Relaxed structures from a DFT study of these cases:
- HfCl4 adsorbed on a full inhibitor layer of butylphosphonic acid (bound by BuPO3H2 → PC4H10O3* + ½ H2; 5.9 per nm²) on bare Mo(110)
- the reaction HfCl4 → HfCl3* + Cl* at a full inhibitor layer of butylphosphonic acid (bound by BuPO3H2 → PC4H10O3* + ½ H2; 5.9 per nm²) on bare Mo(110)
- the reaction [C4H9O3P]H* + HfCl4 → [C4H9O3P]HfCl3* + HCl at a full inhibitor layer of butylphosphonic acid (bound by BuPO3H2 → PC4H10O3* + ½ H2; 5.9 per nm²) on bare Mo(110)
- HfCl4 adsorbed on a full inhibitor layer of butylphosphonic acid (bound by BuPO3H2 → PC4H10O3* + ½ H2; 5.9 per nm²), less one molecule per cell, on bare Mo(110)
- the reaction HfCl4 → HfCl3* + Cl* at a full inhibitor layer of butylphosphonic acid (bound by BuPO3H2 → PC4H10O3* + ½ H2; 5.9 per nm²), less one molecule per cell, on bare Mo(110)
- the reaction [C4H9O3P]H* + HfCl4 → [C4H9O3P]HfCl3* + HCl at a full inhibitor layer of butylphosphonic acid (bound by BuPO3H2 → PC4H10O3* + ½ H2; 5.9 per nm²), less one molecule per cell, on bare Mo(110)

They can include metastable forms and reference structures, such as a clean host or a free molecule. Learned potentials proposed many of the starting structures, and made any amorphous part.

A slab (C32Cl4H80HfMo88O24P8), relaxed in r2SCAN+rVV10 with the first 44 atoms held:
237
Lattice="12.9631 0 0 -6.1003 11.8623 0 0 0 32.5" pbc="T T F"
Mo 6.482 0 6
Mo 9.15 0.539 6
Mo 11.819 1.078 6
Mo 1.525 1.618 6
Mo 4.194 2.157 6
Mo 6.863 2.696 6
Mo 9.532 3.235 6
Mo -0.762 3.774 6
Mo 1.906 4.314 6
Mo 4.575 4.853 6
Mo 7.244 5.392 6
Mo -3.05 5.931 6
Mo -0.381 6.47 6
Mo 2.288 7.01 6
Mo 4.957 7.549 6
Mo 7.625 8.088 6
Mo -2.669 8.627 6
Mo 0 9.166 6
Mo 2.669 9.706 6
Mo 5.338 10.245 6
Mo -4.957 10.784 6
Mo -2.288 11.323 6
Mo 0 0 8.223
Mo 2.669 0.539 8.223
Mo 5.338 1.078 8.223
Mo 8.007 1.618 8.223
Mo 10.676 2.157 8.223
Mo 0.381 2.696 8.223
Mo 3.05 3.235 8.223
Mo 5.719 3.774 8.223
Mo 8.388 4.314 8.223
Mo -1.906 4.853 8.223
Mo 0.763 5.392 8.223
Mo 3.431 5.931 8.223
Mo 6.1 6.47 8.223
Mo 8.769 7.01 8.223
Mo -1.525 7.549 8.223
Mo 1.144 8.088 8.223
Mo 3.813 8.627 8.223
Mo 6.482 9.166 8.223
Mo -3.813 9.706 8.223
Mo -1.144 10.245 8.223
Mo 1.525 10.784 8.223
Mo 4.194 11.323 8.223
Mo 4.568 4.876 10.415
Mo 7.249 5.386 10.436
Mo 2.273 7.022 10.441
Mo 4.957 7.56 10.449
Mo 7.632 8.1 10.442
Mo -2.658 8.619 10.443
Mo 0.001 9.151 10.449
Mo 6.489 0.007 10.505
Mo 9.168 0.546 10.483
Mo 11.816 1.083 10.46
Mo 1.526 1.603 10.453
Mo 4.191 2.153 10.45
Mo 6.866 2.695 10.494
Mo 9.519 3.233 10.493
Mo -0.763 3.761 10.455
Mo 1.893 4.317 10.464
Mo 9.909 5.915 10.47
Mo -0.403 6.467 10.45
Mo 2.674 9.721 10.456
Mo 5.343 10.246 10.454
Mo -4.951 10.785 10.454
Mo -2.27 11.313 10.471
Mo 5.736 3.84 12.495
Mo 8.784 6.987 12.5
Mo 1.121 8.086 12.548
Mo 2.684 0.595 12.579
Mo 0.413 2.665 12.628
Mo 2.998 3.301 12.552
Mo -1.908 4.858 12.589
Mo 0.744 5.404 12.617
Mo 3.485 5.948 12.571
Mo 6.04 6.475 12.578
Mo 3.747 8.584 12.639
Mo 6.538 9.113 12.57
Mo -3.814 9.691 12.645
Mo -1.164 10.191 12.634
Mo 1.488 10.78 12.592
Mo 4.273 11.298 12.619
Mo 6.851 11.779 12.649
Mo 5.265 1.128 12.727
Mo 8.087 1.601 12.695
Mo 10.722 2.192 12.678
Mo -1.492 7.546 12.684
Mo 8.361 4.304 12.752
O 7.901 0.083 14.426
O 5.48 2.748 14.366
O 3.357 4.838 14.429
O 6.376 7.861 14.41
O 7.994 2.929 14.595
O 8.532 5.986 14.57
O -1.913 6.204 14.568
O 0.492 2.415 14.81
O 0.926 5.324 14.846
O -3.932 9.935 14.803
O 4.171 11.232 14.815
Cl -1.02 11.358 14.784
O 2.388 0.632 14.878
H 1.729 1.399 14.894
O 10.919 2.401 14.908
O 3.916 8.23 14.888
O 6.991 11.51 14.851
P 6.647 3.041 15.329
P -4.578 11.207 15.349
H 7.095 5.142 15.381
P -3.189 6.336 15.409
H -3.546 8.597 15.44
P 2.305 5.195 15.49
P 5.331 8.227 15.483
P 2.88 11.686 15.491
H -0.142 4.717 15.63
H 3.032 7.254 15.643
H 5.206 10.366 15.58
P -0.748 2.646 15.681
H 9.814 1.761 15.754
O 6.57 4.501 15.917
O -3.305 7.796 16.02
O 5.629 9.617 16.111
O -0.687 4.1 16.24
O 2.634 6.528 16.236
O 9.238 1.133 16.305
H 2.375 9.537 16.328
H 2.162 2.999 16.358
H 6.655 0.998 16.499
H 5.19 6.129 16.535
H 9.69 4.312 16.598
H 5.219 1.933 16.746
C 6.315 2.002 16.75
H 3.638 3.848 16.747
C 2.278 10.547 16.735
C 2.543 3.942 16.753
H 1.204 10.739 16.845
H 12.016 0.637 16.937
C 9.826 5.353 16.907
C 5.548 7.109 16.851
H 6.634 7.021 16.966
C -4.299 11.219 17.119
C -0.694 1.67 17.185
H -3.239 10.952 17.206
H -2.104 5.411 17.251
H -2.391 8.419 17.26
H 1.737 0.398 17.439
H 0.359 1.688 17.485
H 7.929 9.285 17.742
H 7.858 5.422 17.812
O -1.958 9.028 17.916
H 6.755 10.569 17.887
H 3.845 7.689 18.042
C -5.15 10.339 18.022
H 4.055 10.426 17.969
H 10.372 2.138 18.111
C 6.799 2.445 18.124
H 7.889 2.547 18.128
C 8.88 5.715 18.059
C 3 10.704 18.08
H 0.988 4.172 18.247
C 2.082 4.186 18.184
H 8.872 6.797 18.233
C 4.915 7.515 18.177
H 0.522 7.664 18.316
C 11.436 2.193 18.355
H 6.388 3.435 18.356
H 2.989 11.759 18.371
H -1.294 3.247 18.53
H 2.407 5.181 18.503
H -0.691 6.418 18.55
H 5.353 8.456 18.525
H 2.343 2.136 18.807
H 4.657 5.502 18.876
H 6.905 0.501 19.041
H 3.771 3.13 18.981
C -0.198 7.266 19.039
H 2.43 8.821 18.96
H 5.306 1.199 19.053
C 2.682 3.134 19.114
C 6.366 1.442 19.192
H 9.341 3.929 19.161
C 5.131 6.428 19.224
C 2.358 9.889 19.193
H 1.292 10.123 19.237
C 9.329 5.008 19.337
H 6.201 6.213 19.286
P -1.415 8.551 19.292
H 11.509 0.336 19.442
H -2.596 5.291 19.542
C -4.773 10.538 19.48
C 11.705 1.398 19.628
H -3.707 10.32 19.595
H -4.881 11.595 19.742
H -0.193 1.474 19.878
O -0.831 9.774 20.019
H 1.434 6.348 20.083
H 7.502 8.618 20.212
C 0.488 6.829 20.344
O -2.504 8.112 20.295
H 6.293 9.907 20.288
H 7.462 4.938 20.444
C 7.356 9.683 20.417
H 4.059 9.948 20.541
C 2.989 10.17 20.548
H 9.802 1.789 20.583
C 6.586 1.95 20.609
C 2.352 3.367 20.578
H -0.454 4.926 20.634
C 8.48 5.318 20.559
C 4.61 6.801 20.603
H 3.545 7.045 20.576
H 1.273 3.356 20.749
H 8.432 6.393 20.746
C 10.869 1.878 20.805
H 7.625 2.246 20.771
H 5.964 2.828 20.809
H 2.87 11.224 20.817
H 2.73 4.339 20.904
H 0.757 7.714 20.93
H 11.07 2.928 21.031
H 5.134 7.675 20.996
H 2.799 2.603 21.215
C -0.334 5.862 21.195
H 6.332 1.189 21.348
H 4.75 5.986 21.317
H -1.345 6.25 21.346
H 2.529 9.576 21.339
H 8.901 4.851 21.453
H 7.604 9.857 21.465
H 11.071 1.295 21.705
Hf -1.96 9.52 21.811
Cl -2.716 11.718 21.984
H 1.332 5.227 22.441
C 0.308 5.587 22.548
H -0.254 4.834 23.103
Cl -0.037 9.373 23.115
H 0.336 6.494 23.153
Cl -3.444 8.34 23.196

A slab (C32Cl3H79HfMo88O24P8), relaxed in r2SCAN+rVV10 with the first 44 atoms held:
235
Lattice="12.9631 0 0 -6.1003 11.8623 0 0 0 32.5" pbc="T T F"
Mo 6.482 0 6
Mo 9.15 0.539 6
Mo 11.819 1.078 6
Mo 1.525 1.618 6
Mo 4.194 2.157 6
Mo 6.863 2.696 6
Mo 9.532 3.235 6
Mo -0.762 3.774 6
Mo 1.906 4.314 6
Mo 4.575 4.853 6
Mo 7.244 5.392 6
Mo -3.05 5.931 6
Mo -0.381 6.47 6
Mo 2.288 7.01 6
Mo 4.957 7.549 6
Mo 7.625 8.088 6
Mo -2.669 8.627 6
Mo 0 9.166 6
Mo 2.669 9.706 6
Mo 5.338 10.245 6
Mo -4.957 10.784 6
Mo -2.288 11.323 6
Mo 0 0 8.223
Mo 2.669 0.539 8.223
Mo 5.338 1.078 8.223
Mo 8.007 1.618 8.223
Mo 10.676 2.157 8.223
Mo 0.381 2.696 8.223
Mo 3.05 3.235 8.223
Mo 5.719 3.774 8.223
Mo 8.388 4.314 8.223
Mo -1.906 4.853 8.223
Mo 0.763 5.392 8.223
Mo 3.431 5.931 8.223
Mo 6.1 6.47 8.223
Mo 8.769 7.01 8.223
Mo -1.525 7.549 8.223
Mo 1.144 8.088 8.223
Mo 3.813 8.627 8.223
Mo 6.482 9.166 8.223
Mo -3.813 9.706 8.223
Mo -1.144 10.245 8.223
Mo 1.525 10.784 8.223
Mo 4.194 11.323 8.223
Mo 4.19 2.136 10.449
Mo 4.563 4.861 10.412
Mo 7.248 5.382 10.426
Mo 2.28 7.02 10.446
Mo 4.951 7.555 10.44
Mo 7.635 8.1 10.432
Mo -4.954 10.792 10.448
Mo 9.159 0.526 10.47
Mo 11.807 1.079 10.466
Mo 1.519 1.602 10.45
Mo 6.878 2.699 10.46
Mo 9.535 3.237 10.463
Mo -0.757 3.767 10.453
Mo 1.892 4.311 10.464
Mo -3.037 5.922 10.469
Mo -0.377 6.492 10.479
Mo -2.65 8.628 10.457
Mo 0.001 9.174 10.52
Mo 2.658 9.714 10.472
Mo 5.337 10.246 10.453
Mo -2.283 11.314 10.458
Mo 0.373 11.86 10.47
Mo 5.742 3.817 12.489
Mo 6.033 6.45 12.545
Mo 8.785 6.983 12.479
Mo 2.718 0.585 12.614
Mo 5.268 1.101 12.637
Mo 8.028 1.633 12.552
Mo 0.411 2.65 12.641
Mo 2.982 3.265 12.555
Mo -1.903 4.873 12.583
Mo 0.75 5.415 12.611
Mo 3.503 5.909 12.561
Mo 3.78 8.586 12.62
Mo 6.547 9.115 12.554
Mo -3.854 9.713 12.609
Mo -1.107 10.255 12.64
Mo 6.852 11.792 12.628
Mo 10.715 2.185 12.659
Mo 8.366 4.311 12.725
Mo 1.179 8.118 12.682
Mo 1.499 10.865 12.737
Mo 4.222 11.278 12.653
Mo -1.581 7.566 12.774
O 5.486 2.553 14.343
O 6.421 7.792 14.33
O 3.385 4.655 14.374
O 8.015 2.765 14.532
O 8.435 5.8 14.475
O -2.047 6.132 14.565
O -1.324 8.929 14.572
O 0.471 2.356 14.821
O 3.964 8.173 14.845
O -3.987 9.894 14.787
O 4.215 11.131 14.834
O 1.695 11.301 14.84
O 6.949 11.512 14.816
O 2.406 0.545 14.925
H 1.79 1.338 14.934
O 10.883 2.266 14.876
O 0.984 5.24 14.851
O 1.139 8.538 14.922
H 7.069 5.014 15.248
P 6.671 2.897 15.26
P -4.646 11.149 15.338
P 9.616 6.229 15.377
P 5.382 8.135 15.416
H -3.709 8.464 15.398
H -0.139 4.616 15.539
P 2.372 5.049 15.458
H 5.284 10.27 15.541
P -0.801 2.585 15.643
H 3.036 7.139 15.593
P -0.193 8.736 15.599
H 9.75 1.575 15.711
P 2.96 11.407 15.668
O 6.549 4.373 15.794
O -3.619 7.645 15.972
O -0.783 4.075 16.113
O 5.72 9.509 16.056
O 2.791 6.361 16.191
H -0.316 6.46 16.228
O 9.217 0.97 16.313
H 2.267 2.855 16.359
H 5.234 6.007 16.366
H 6.756 0.93 16.543
H 9.533 4.2 16.571
O -0.318 9.969 16.618
C 5.621 6.959 16.724
C 6.475 1.962 16.76
C 2.58 3.823 16.753
H 3.674 3.777 16.845
H 6.707 6.852 16.794
C -0.492 7.389 16.76
H 2.998 9.337 16.833
H 5.399 1.962 16.94
C 9.69 5.24 16.871
H 11.932 0.669 17.05
H -1.549 7.437 17.019
C 2.842 10.372 17.143
C -4.447 11.153 17.12
C -0.755 1.713 17.213
H -2.234 5.294 17.193
H -3.411 10.817 17.217
H 1.681 0.343 17.412
H 1.788 10.44 17.43
H 0.299 1.731 17.508
H 8.212 2.918 17.559
H 7.751 5.372 17.814
H 1.391 7.186 17.803
H 6.587 10.519 17.833
C 7.247 2.577 17.931
H 7.815 9.294 17.94
H 0.87 4.04 18.033
C 8.779 5.664 18.027
C 0.348 7.421 18.036
H 4.017 7.664 17.997
H 4.763 10.764 18.044
H 10.319 2.227 18.131
C 1.957 4.109 18.114
H 8.791 6.752 18.122
C 5.045 7.304 18.089
C -5.329 10.366 18.076
C 11.386 2.356 18.335
H 6.712 3.474 18.253
C 3.71 10.796 18.329
H -1.387 3.432 18.354
H 2.189 5.135 18.415
H 5.63 8.12 18.524
H 0.445 8.436 18.482
Hf -0.916 10.246 18.476
H 3.486 11.839 18.55
H 4.374 5.342 18.63
Cl 4.258 0.494 18.676
H -0.162 5.473 18.75
H 7.145 0.641 18.904
H 2.127 2.127 18.911
H 6.059 5.635 18.976
C 5.068 6.095 19.018
Cl -2.622 8.792 19.049
C 7.473 1.658 19.139
H 3.548 3.11 19.147
C -0.19 6.498 19.122
C 2.453 3.139 19.175
H 8.546 1.569 19.326
H 9.074 3.963 19.32
C 9.231 5.044 19.347
H -1.241 6.728 19.292
H -2.651 5.181 19.446
H 2.504 9.472 19.535
C -5.094 10.773 19.529
H 4.202 9.135 19.628
C 3.484 9.951 19.591
H 11.524 0.693 19.686
C 11.743 1.764 19.693
H -4.028 10.838 19.745
H -5.488 11.781 19.676
H -0.138 1.851 19.83
H 5.721 2.267 20.264
H 1.637 6.44 20.288
H 6.141 9.72 20.308
C 6.795 2.138 20.414
C 0.571 6.62 20.432
H 7.645 8.81 20.407
H 7.464 5.506 20.535
C 4.731 6.434 20.462
H 3.741 6.888 20.546
C 7.211 9.809 20.503
Cl 0.27 10.31 20.497
C 1.999 3.47 20.588
H 0.916 3.601 20.641
C 8.546 5.639 20.569
H 8.745 6.711 20.642
H 7.205 3.102 20.725
H 9.959 2.335 20.806
C 11.045 2.427 20.872
H -1.681 3.493 20.92
H 2.457 4.395 20.941
H 5.451 7.147 20.873
H 0.457 7.62 20.853
C 3.57 10.747 20.887
H 2.868 11.583 20.885
H 4.571 11.155 21.044
H 4.747 5.544 21.096
H 6.935 1.432 21.234
H 0.211 5.903 21.171
H 2.274 2.674 21.283
H 8.907 5.171 21.488
H 7.335 10.129 21.54
H 3.334 10.118 21.749
H 11.357 1.972 21.814

A slab (C32Cl4H80HfMo88O24P8), relaxed in r2SCAN+rVV10 with the first 44 atoms held:
237
Lattice="12.9631 0 0 -6.1003 11.8623 0 0 0 32.5" pbc="T T F"
Mo 6.482 0 6
Mo 9.15 0.539 6
Mo 11.819 1.078 6
Mo 1.525 1.618 6
Mo 4.194 2.157 6
Mo 6.863 2.696 6
Mo 9.532 3.235 6
Mo -0.762 3.774 6
Mo 1.906 4.314 6
Mo 4.575 4.853 6
Mo 7.244 5.392 6
Mo -3.05 5.931 6
Mo -0.381 6.47 6
Mo 2.288 7.01 6
Mo 4.957 7.549 6
Mo 7.625 8.088 6
Mo -2.669 8.627 6
Mo 0 9.166 6
Mo 2.669 9.706 6
Mo 5.338 10.245 6
Mo -4.957 10.784 6
Mo -2.288 11.323 6
Mo 0 0 8.223
Mo 2.669 0.539 8.223
Mo 5.338 1.078 8.223
Mo 8.007 1.618 8.223
Mo 10.676 2.157 8.223
Mo 0.381 2.696 8.223
Mo 3.05 3.235 8.223
Mo 5.719 3.774 8.223
Mo 8.388 4.314 8.223
Mo -1.906 4.853 8.223
Mo 0.763 5.392 8.223
Mo 3.431 5.931 8.223
Mo 6.1 6.47 8.223
Mo 8.769 7.01 8.223
Mo -1.525 7.549 8.223
Mo 1.144 8.088 8.223
Mo 3.813 8.627 8.223
Mo 6.482 9.166 8.223
Mo -3.813 9.706 8.223
Mo -1.144 10.245 8.223
Mo 1.525 10.784 8.223
Mo 4.194 11.323 8.223
Mo 6.487 0.007 10.436
Mo 4.184 2.147 10.42
Mo -0.382 6.463 10.442
Mo 2.294 7.005 10.445
Mo 7.612 8.069 10.447
Mo -2.669 8.61 10.425
Mo -2.299 11.325 10.432
Mo 9.15 0.54 10.488
Mo 11.81 1.087 10.457
Mo 1.523 1.607 10.465
Mo 6.899 2.721 10.458
Mo 9.533 3.244 10.463
Mo -0.762 3.781 10.478
Mo 1.899 4.303 10.47
Mo 4.584 4.868 10.466
Mo 7.236 5.38 10.486
Mo 9.908 5.911 10.474
Mo 4.958 7.57 10.461
Mo 0.019 9.166 10.456
Mo 2.676 9.726 10.471
Mo 5.335 10.248 10.455
Mo -4.975 10.778 10.463
Mo 5.309 1.068 12.541
Mo 5.682 3.675 12.492
Mo 3.472 5.899 12.548
Mo 8.834 7.06 12.533
Mo 1.161 8.082 12.544
Mo -1.114 10.261 12.495
Mo 2.798 0.533 12.587
Mo 8.03 1.628 12.586
Mo 10.655 2.189 12.638
Mo 0.447 2.664 12.623
Mo 3.039 3.223 12.648
Mo -1.919 4.919 12.597
Mo -1.576 7.581 12.63
Mo 3.816 8.618 12.639
Mo 6.52 9.115 12.64
Mo -3.882 9.666 12.563
Mo 0.716 5.422 12.678
Mo 6.138 6.508 12.719
Mo 1.456 10.785 12.739
Mo 4.204 11.364 12.66
Mo 6.827 11.811 12.657
Mo 8.379 4.356 12.855
O -3.426 10.915 14.286
O 7.614 0.388 14.435
O 3.324 4.691 14.408
O -1.337 8.893 14.367
Cl 6.394 4.718 14.526
O 1.145 9.321 14.471
O 6.373 8.227 14.612
O 10.978 2.576 14.715
O 0.522 2.526 14.782
O 3.885 8.508 14.843
O -5.812 11.579 14.765
O 9.382 4.959 14.879
O 0.957 5.382 14.867
O 3.915 11.685 14.88
H -2.954 7.507 14.996
H -0.701 11.339 15.187
P -0.165 9.277 15.284
H 9.662 2.4 15.409
H 3.107 7.349 15.44
P -4.434 11.372 15.372
P 8.753 0.452 15.485
H 1.679 1.611 15.465
P 2.361 5.224 15.49
P -0.754 2.732 15.604
P 5.236 8.603 15.585
H 4.903 10.741 15.625
H -0.116 4.768 15.652
O 2.192 0.886 15.928
O 8.913 1.946 15.91
O -2.989 7.197 15.934
O -0.527 10.682 15.897
P 9.22 5.82 16.124
O 2.802 6.596 16.051
O -0.735 4.168 16.204
O 5.4 10.049 16.154
H -0.17 7.202 16.366
H 8.161 9.296 16.423
O 7.76 6.201 16.471
H 11.845 0.64 16.597
H 2.146 3.165 16.613
C 0.076 8.217 16.693
C -4.295 10.219 16.724
H 5.149 6.583 16.838
H -3.224 9.982 16.766
C 2.463 4.16 16.92
H 1.158 8.22 16.862
H 1.921 10.522 16.886
C -0.799 1.608 16.989
C 2.213 11.563 17.043
H 3.538 4.084 17.128
H 7.231 5.569 17.101
C 5.27 7.637 17.079
H 6.333 0.536 17.176
H 0.246 1.482 17.284
H 6.281 7.742 17.482
H -2.004 5.09 17.568
H 3.465 8.755 17.596
H 3.151 11.543 17.613
C 9.88 5.181 17.661
C 7.236 0.501 17.786
H 9.479 4.168 17.778
H 7.567 1.537 17.882
H 0.694 4.918 17.926
H -1.701 8.287 17.913
H 10.282 2.031 17.973
O 6.417 4.719 18.002
C -0.658 8.603 17.978
H 7.112 10.928 18.033
C 4.229 8.149 18.098
H -0.669 9.689 18.091
C -4.778 10.733 18.079
C 11.351 2.02 18.212
C 1.709 4.601 18.18
H -4.289 11.688 18.3
H -1.345 3.036 18.51
H 3.697 7.295 18.522
H 2.209 5.465 18.625
H 1.251 2.567 18.687
H -3.217 7.097 18.672
H 5.603 9.646 18.78
C 9.505 6.049 18.87
H 8.426 6.026 19.033
H 7.98 8.796 19.004
H -1.369 11.787 18.972
H 11.393 0.043 19.054
H -0.001 6.889 19.11
H 0.847 10.696 19.128
C 1.633 3.461 19.195
C 0.022 7.981 19.194
H 1.085 8.252 19.182
C 4.863 8.97 19.217
H -3.404 9.534 19.21
C -4.48 9.749 19.205
C 0.789 11.788 19.159
C 11.608 1.068 19.374
H 3.449 10.601 19.418
H 2.643 3.209 19.528
P 6.194 4.54 19.47
C 5.501 0.357 19.62
H -0.29 1.09 19.628
H 5.376 1.442 19.581
H 7.407 2.484 19.633
H 7.645 0.231 19.892
O 4.785 4.018 19.902
H 5.418 8.293 19.876
C 3.851 9.781 20.014
H 8.374 3.854 20.146
H -0.276 3.999 20.074
C -2.737 5.601 20.141
H -1.683 5.885 20.08
C 7.383 3.402 20.219
H 10.226 4.506 20.196
H 9.706 1.384 20.343
H 3.007 9.169 20.334
C 0.747 3.78 20.39
O 6.228 5.83 20.359
H -1.677 8.218 20.519
C -0.605 8.425 20.505
H 5.296 0.038 20.644
C 10.77 1.416 20.588
C -4.9 10.283 20.567
H 6.988 10.478 20.596
H -0.479 9.499 20.657
H -4.384 11.219 20.796
H 10.997 2.423 20.946
H 1.114 4.648 20.937
H 4.301 10.213 20.909
H 0.714 2.945 21.092
Cl 2.81 6.708 21.147
H 10.941 0.726 21.416
C 9.593 6.177 21.401
H -3.423 7.267 21.353
H -0.155 7.91 21.355
H -4.674 9.571 21.362
H 8.568 5.824 21.526
Hf 4.607 5.285 21.58
H 6.073 2.563 21.71
C 7.016 3.115 21.675
H 8.221 1.371 22.041
H 6.855 4.07 22.203
H -2.8 5.911 22.292
H 9.018 2.886 22.431
C 8.06 2.358 22.486
Cl 3.572 3.505 22.74
Cl 5.719 6.293 23.403
C 7.63 2.207 23.939
H 6.681 1.672 24.011
H 7.492 3.184 24.407
H 8.372 1.657 24.519
